Relaxed structures: P63mc ZnO(10-10) on F-43m SiC(111)A

2 cells of ZnO(10-10) on 4 of SiC(111)A, with [1-213] along [10-1]; the film is strained by +2.4% and −4.8% in the plane and +1.6% along its normal. The learned potential PET-MAD placed the film on the substrate, for up to three pairs of terminations. DFT then relaxed up to 6 Å on each side of the interface, with the rest of the substrate held and the rest of the film rigid, and the same atoms of each slab alone.

The interface (36 C, 32 O, 36 Si and 32 Zn atoms), relaxed in r2SCAN+rVV10:
136
Lattice="6.1523 0 0 3.0762 5.3281 0 0 0 57.6" pbc="T T F"
Si 6.153 1.778 6.74
C 6.152 0.112 7.652
C 4.71 2.61 7.655
C 7.595 2.611 7.652
C 3.075 0.001 7.795
Si 3.076 3.552 8.005
Si 1.622 0.84 8.353
Si 4.528 0.838 8.353
Si 6.153 3.652 8.354
C 3.078 3.552 10.054
C 1.529 0.894 10.228
C 4.625 0.893 10.23
C 6.153 3.541 10.229
Si 3.077 1.789 10.794
Si 6.153 1.775 10.827
Si 4.603 4.433 10.793
Si 7.703 4.432 10.794
C 3.076 1.776 12.689
C 6.152 1.776 12.689
C 4.614 4.44 12.689
C 7.69 4.44 12.689
Si 0 0 13.317
Si 3.076 0 13.317
Si 1.538 2.664 13.317
Si 4.614 2.664 13.317
C 0 0 15.2
C 3.076 0 15.2
C 1.538 2.664 15.2
C 4.614 2.664 15.2
Si 1.538 0.888 15.828
Si 4.614 0.888 15.828
Si 3.076 3.552 15.828
Si 6.152 3.552 15.828
C 1.538 0.888 17.712
C 4.614 0.888 17.712
C 3.076 3.552 17.712
C 6.152 3.552 17.712
Si 3.076 1.776 18.34
Si 6.152 1.776 18.34
Si 4.614 4.44 18.34
Si 7.69 4.44 18.34
C 3.076 1.776 20.224
C 6.152 1.776 20.224
C 4.614 4.44 20.224
C 7.69 4.44 20.224
Si 0 0 20.852
Si 3.076 0 20.852
Si 1.538 2.664 20.852
Si 4.614 2.664 20.852
C 0 0 22.735
C 3.076 0 22.735
C 1.538 2.664 22.735
C 4.614 2.664 22.735
Si 1.539 0.888 23.368
Si 4.614 0.887 23.366
Si 3.076 3.552 23.368
Si 6.153 3.553 23.355
C 6.154 3.555 25.221
C 1.541 0.888 25.258
C 4.617 0.886 25.253
C 3.077 3.552 25.258
Si 3.083 1.774 25.878
Si 6.152 1.788 25.872
Si 4.623 4.434 25.887
Si 7.683 4.436 25.886
C 6.158 1.858 27.734
C 3.086 1.771 27.784
C 4.707 4.378 27.761
C 7.612 4.386 27.764
Zn 6.148 0.017 28.233
Si 7.669 2.654 28.288
Si 4.65 2.645 28.36
Si 6.158 5.314 28.373
O 1.548 2.679 30.017
O 6.144 5.322 30.04
O 4.632 2.7 30.071
Zn 3.098 3.817 30.32
Zn 6.163 3.584 30.915
Zn 1.711 0.958 30.988
O 6.153 0.124 31.128
O 6.714 3.973 32.748
O 2.215 1.381 32.837
Zn 8.396 5.035 32.791
Zn 3.83 2.333 33.059
O 5.263 1.366 33.834
Zn 6.966 2.349 33.835
O 3.676 4.069 33.814
Zn 5.41 5.001 33.835
O 2.938 0.03 35.664
Zn 4.646 1.022 35.675
O 7.552 2.694 35.664
Zn 3.108 3.686 35.675
O 6.013 0.032 36.683
Zn 1.571 1.02 36.672
O 4.475 2.696 36.683
Zn 6.186 3.684 36.672
O 2.169 1.362 38.508
Zn 3.877 2.354 38.519
O 6.784 4.026 38.508
Zn 8.492 5.018 38.519
O 5.244 1.364 39.527
Zn 6.955 2.352 39.516
O 3.706 4.028 39.527
Zn 5.417 5.016 39.516
O 2.938 0.03 41.352
Zn 4.646 1.022 41.363
O 7.552 2.694 41.352
Zn 3.108 3.686 41.363
O 6.013 0.032 42.37
Zn 1.571 1.02 42.36
O 4.475 2.696 42.37
Zn 6.186 3.684 42.36
O 2.169 1.362 44.196
Zn 3.877 2.354 44.206
O 6.784 4.026 44.196
Zn 8.492 5.018 44.206
O 5.244 1.364 45.214
Zn 6.955 2.352 45.203
O 3.706 4.028 45.214
Zn 5.417 5.016 45.203
O 2.957 0.037 47.026
O 7.571 2.701 47.026
Zn 4.665 1.027 47.069
Zn 3.127 3.691 47.069
Zn 1.557 1.006 47.975
Zn 6.171 3.67 47.975
O 6.017 0.03 48.073
O 4.479 2.694 48.073
O 2.177 1.359 49.849
O 6.791 4.023 49.849
Zn 3.868 2.339 49.997
Zn 8.483 5.003 49.997
Zn 6.772 2.236 50.523
Zn 5.234 4.9 50.523
O 5.224 1.345 50.888
O 3.686 4.009 50.888

The strained slab of P63mc ZnO(10-10) alone (32 O and 32 Zn atoms), relaxed in r2SCAN+rVV10:
64
Lattice="6.1523 0 0 3.0762 5.3281 0 0 0 34.56" pbc="T T F"
O 2.939 0.029 6.832
O 7.554 2.693 6.832
Zn 4.488 0.917 7.196
Zn 2.95 3.581 7.195
Zn 1.583 1.021 7.722
Zn 6.198 3.686 7.722
O 6.044 0.042 7.869
O 4.507 2.706 7.868
O 2.196 1.371 9.645
O 6.811 4.035 9.646
Zn 3.886 2.348 9.743
Zn 8.501 5.012 9.743
Zn 6.996 2.365 10.649
Zn 5.458 5.029 10.649
O 5.285 1.381 10.693
O 3.748 4.044 10.693
O 2.963 0.037 12.504
Zn 4.672 1.028 12.515
O 7.578 2.701 12.504
Zn 3.134 3.692 12.515
O 6.038 0.038 13.523
Zn 1.597 1.026 13.513
O 4.5 2.702 13.523
Zn 6.211 3.69 13.513
O 2.195 1.369 15.348
O 6.809 4.033 15.348
Zn 3.903 2.36 15.359
Zn 8.517 5.024 15.359
O 5.269 1.37 16.367
Zn 6.98 2.358 16.356
O 3.731 4.034 16.367
Zn 5.442 5.022 16.356
O 2.963 0.037 18.192
Zn 4.672 1.028 18.203
O 7.578 2.701 18.192
Zn 3.134 3.692 18.203
O 6.038 0.038 19.21
Zn 1.597 1.026 19.2
O 4.5 2.702 19.21
Zn 6.211 3.69 19.2
O 2.195 1.369 21.036
Zn 3.903 2.36 21.046
O 6.809 4.033 21.036
Zn 8.517 5.024 21.046
Zn 6.98 2.358 22.044
Zn 5.442 5.022 22.044
O 5.269 1.37 22.054
O 3.731 4.034 22.054
O 2.982 0.043 23.866
Zn 4.69 1.033 23.909
O 7.596 2.707 23.866
Zn 3.152 3.697 23.909
Zn 1.582 1.012 24.815
Zn 6.197 3.676 24.815
O 6.042 0.036 24.913
O 4.504 2.7 24.913
O 2.202 1.365 26.689
O 6.816 4.029 26.689
Zn 3.894 2.345 26.837
Zn 8.508 5.01 26.837
Zn 6.797 2.242 27.363
Zn 5.259 4.906 27.363
O 5.249 1.352 27.728
O 3.711 4.016 27.728
